Relaxed structures: SnPb2O4

In SnPb2O4, every Sn atom was replaced by Si or Ge. Each began in the structure of SnPb2O4, and the atoms and the lattice relaxed within its symmetry.

SnPb2O4 (P1), relaxed in vdW-DF3-opt1 (Quantum ESPRESSO):
14
Lattice="0.9597 -0.0837 -8.233 0.0267 -5.1346 -0.0025 -5.8789 0.0005 0.0047" pbc="T T T"
Pb -1.973 -2.654 -8.23
Sn 0.957 -0.084 -8.231
O -0.785 -4.364 -7.582
O -3.792 -3.615 -7.519
O -4.983 -0.805 -6.255
O -2.038 -1.995 -6.136
Pb -4.098 -2.7 -5.525
Pb -1.114 -0.064 -5.528
Pb -3.8 -5.157 -2.71
Sn -0.821 -2.565 -2.602
O -2.775 -3.233 -2.125
O 0.1 -4.318 -1.951
O -1.105 -1.605 -0.767
O -4.136 -0.881 -0.69

Pb2GeO4 (P1), unstable to distortion according to a learned potential, relaxed in rVV10 (our DFT code):
14
Lattice="0.9491 -0.0952 -8.1779 0.0413 -5.0613 -0.0088 -5.7253 0.0183 0.0136" pbc="T T T"
O -0.671 -4.369 -7.63
O -3.692 -3.68 -7.463
O -4.808 -0.819 -6.374
O -1.918 -2.083 -6.032
Pb -4.051 -2.706 -5.486
Pb -1.064 -0.068 -5.515
Pb -3.724 -5.06 -2.687
Ge -0.76 -2.536 -2.413
O -2.611 -3.078 -2.184
O 0.067 -4.148 -1.797
O -1.034 -1.498 -0.81
O -4.121 -0.804 -0.631
Ge 0.036 -5.047 -0.019
Pb -2.859 -2.519 -0.003

Pb2GeO4 (P1), unstable to distortion according to a learned potential, relaxed in rev-vdW-DF2 (VASP):
14
Lattice="0.9559 -0.0948 -8.1432 0.0416 -5.0402 -0.009 -5.6644 0.0191 0.0251" pbc="T T T"
O -0.674 -4.375 -7.61
O -3.666 -3.627 -7.449
O -4.717 -0.784 -6.318
O -1.86 -2.097 -6
Pb -3.989 -2.694 -5.464
Pb -1.041 -0.067 -5.502
Pb -3.681 -5.036 -2.656
Ge -0.747 -2.524 -2.402
O -2.6 -3.053 -2.163
O 0.052 -4.157 -1.8
O -1.003 -1.514 -0.782
O -4.053 -0.781 -0.602
Ge 0.034 -5.028 -0.019
Pb -2.826 -2.509 0.003

Pb2GeO4 (P1), unstable to distortion according to a learned potential, relaxed in vdW-DF3-opt1 (Quantum ESPRESSO):
14
Lattice="0.9436 -0.0947 -8.0846 0.043 -4.9901 -0.0092 -5.6315 0.0208 0.0203" pbc="T T T"
O -0.66 -4.326 -7.553
O -3.641 -3.609 -7.389
O -4.702 -0.791 -6.295
O -1.861 -2.074 -5.958
Pb -3.979 -2.674 -5.417
Pb -1.037 -0.064 -5.448
Pb -3.667 -4.991 -2.658
Ge -0.742 -2.496 -2.376
O -2.569 -3.018 -2.16
O 0.056 -4.096 -1.773
O -1 -1.486 -0.789
O -4.043 -0.775 -0.609
Ge 0.036 -4.976 -0.019
Pb -2.811 -2.483 -0.001

Pb2GeO4 (P1), unstable to distortion according to a learned potential, relaxed in LDA (CP2K):
14
Lattice="0.8951 -0.1104 -7.9641 0.0437 -4.8609 -0.0197 -5.5658 0.0216 -0.0059" pbc="T T T"
O -0.65 -4.169 -7.412
O -3.567 -3.585 -7.265
O -4.736 -0.851 -6.256
O -1.916 -1.967 -5.939
Pb -3.936 -2.615 -5.376
Pb -1.034 -0.084 -5.374
Pb -3.651 -4.852 -2.651
Ge -0.753 -2.425 -2.359
O -2.535 -2.995 -2.094
O 0.095 -3.951 -1.729
O -1.037 -1.414 -0.807
O -4.022 -0.805 -0.662
Ge 0.04 -4.85 -0.026
Pb -2.779 -2.416 -0.02

Pb2GeO4 (P1), held on the lattice of SnPb2O4, relaxed in r2SCAN+rVV10 (our DFT code):
14
Lattice="0.9464 -0.0758 -8.3244 0.026 -5.0636 0.0017 -5.8421 0 -0.0004" pbc="T T T"
O -0.599 -4.252 -7.743
O -3.681 -3.782 -7.589
O -4.982 -0.894 -6.639
O -2.055 -1.957 -6.303
Pb -1.042 -0.063 -5.752
Pb -4.108 -2.686 -5.735
Pb -3.911 -5.019 -2.624
Ge -0.836 -2.563 -2.314
O -2.632 -3.177 -2.061
O 0.071 -4.099 -1.674
O -1.127 -1.463 -0.813
O -4.302 -0.897 -0.674
Ge -5.811 -5.051 -0.004
Pb -2.928 -2.529 -0.011

Pb2GeO4 (P1), held on the lattice of SnPb2O4, relaxed in rVV10 (our DFT code):
14
Lattice="0.9677 -0.0803 -8.3199 0.0266 -5.192 0.0001 -5.9617 0.0001 0.0009" pbc="T T T"
O -0.601 -4.352 -7.729
O -3.733 -3.906 -7.549
O -5.101 -0.905 -6.589
O -2.104 -2.03 -6.229
Pb -4.221 -2.749 -5.691
Pb -1.105 -0.065 -5.716
Pb -3.944 -5.145 -2.655
Ge -0.837 -2.631 -2.362
O -2.681 -3.243 -2.127
O 0.095 -4.211 -1.72
O -1.167 -1.487 -0.849
O -4.4 -0.933 -0.687
Ge -5.924 -5.174 -0.001
Pb -2.985 -2.59 -0.008

Pb2GeO4 (P1), held on the lattice of SnPb2O4, relaxed in LDA (CP2K):
14
Lattice="0.915 -0.0881 -8.1182 0.0241 -4.9926 -0.0066 -5.791 -0.002 -0.0167" pbc="T T T"
O -0.608 -4.179 -7.53
O -3.644 -3.762 -7.392
O -4.988 -0.905 -6.462
O -2.082 -1.937 -6.14
Pb -4.1 -2.656 -5.591
Pb -1.073 -0.088 -5.588
Pb -3.857 -4.939 -2.606
Ge -0.823 -2.522 -2.305
O -2.609 -3.142 -2.038
O 0.097 -4.041 -1.666
O -1.143 -1.427 -0.818
O -4.27 -0.913 -0.7
Ge -5.76 -4.984 -0.026
Pb -2.902 -2.493 -0.021
